Relaxed structures: YAu5

The amount of Ni in YAu5 was varied, by putting it in place of one Au atom (6-fold site) in cells of 24 and 6 atoms. In each cell the atoms and the lattice relaxed.

YAu5 (F-43m), relaxed in r2SCAN+SOC:
{"group": "F-43m", "cell": {"a": 7.733}, "sites": [["Au", "4c", 0.25, 0.25, 0.25], ["Au", "16e", 0.1247, 0.1247, 0.6247], ["Y", "4a", 0, 0, 0]]}

Ni substituting for Au (6-fold site) in YAu5 (F-43m), 5% Ni, relaxed in r2SCAN:
{"group": "R3m", "cell": {"a": 10.995, "c": 13.151}, "sites": [["Au", "3a", 0, 0, 0.2523], ["Au", "9b", 0.0095, 0.5047, 0.2511], ["Au", "9b", 0.0831, 0.1662, 0.7868], ["Au", "9b", 0.1659, 0.083, 0.4743], ["Au", "9b", 0.1746, 0.3492, 0.9556], ["Au", "18c", 0.0836, 0.4167, 0.7853], ["Ni", "3a", 0, 0, 0.6297], ["Y", "3a", 0, 0, 0.9947], ["Y", "9b", 0.0031, 0.5016, 0.0025]]}

Ni substituting for Au (6-fold site) in YAu5 (F-43m), 5% Ni, relaxed in PBEsol:
{"group": "R3m", "cell": {"a": 10.864, "c": 13.094}, "sites": [["Au", "3a", 0, 0, 0.2519], ["Au", "9b", 0.0085, 0.5042, 0.2509], ["Au", "9b", 0.083, 0.1661, 0.7841], ["Au", "9b", 0.1655, 0.0827, 0.4698], ["Au", "9b", 0.1692, 0.3384, 0.9569], ["Au", "18c", 0.0834, 0.4164, 0.7894], ["Ni", "3a", 0, 0, 0.6265], ["Y", "3a", 0, 0, 0.9956], ["Y", "9b", 0.0021, 0.5011, 0.0014]]}

Ni substituting for Au (6-fold site) in YAu5 (F-43m), 5% Ni, relaxed in r2SCAN+SOC:
{"group": "R3m", "cell": {"a": 10.947, "c": 13.144}, "sites": [["Au", "3a", 0, 0, 0.2521], ["Au", "9b", 0.0121, 0.5061, 0.2518], ["Au", "9b", 0.083, 0.1661, 0.7864], ["Au", "9b", 0.1658, 0.0829, 0.4728], ["Au", "9b", 0.1731, 0.3461, 0.9558], ["Au", "18c", 0.0836, 0.4166, 0.7863], ["Ni", "3a", 0, 0, 0.6288], ["Y", "3a", 0, 0, 0.9949], ["Y", "9b", 0.0032, 0.5016, 0.0021]]}

Ni substituting for Au (6-fold site) in YAu5 (F-43m), 20% Ni, relaxed in r2SCAN:
6
Lattice="0 3.8593 3.8593 3.7001 0.1592 3.7001 3.8593 3.8593 0" pbc="T T T"
Au 2.835 2.96 2.835
Au 4.759 4.884 2.835
Y 3.86 7.718 3.86
Ni 4.677 3.041 4.677
Au 2.835 4.884 4.759
Au 5.681 5.896 5.681

Ni substituting for Au (6-fold site) in YAu5 (F-43m), 20% Ni, relaxed in PBEsol:
6
Lattice="0 3.8186 3.8186 3.6749 0.1438 3.6749 3.8186 3.8186 0" pbc="T T T"
Y 0.001 -0.001 0.001
Au 2.81 2.923 2.81
Au 4.714 4.827 2.81
Ni 4.64 2.997 4.64
Au 2.81 4.827 4.714
Au 5.632 5.824 5.632

Ni substituting for Au (6-fold site) in YAu5 (F-43m), 20% Ni, relaxed in r2SCAN+SOC:
6
Lattice="0 3.8442 3.8442 3.695 0.1492 3.695 3.8442 3.8442 0" pbc="T T T"
Au 2.827 2.945 2.827
Au 4.743 4.861 2.827
Y 3.845 7.688 3.845
Ni 4.666 3.022 4.666
Au 2.827 4.861 4.743
Au 5.669 5.864 5.669
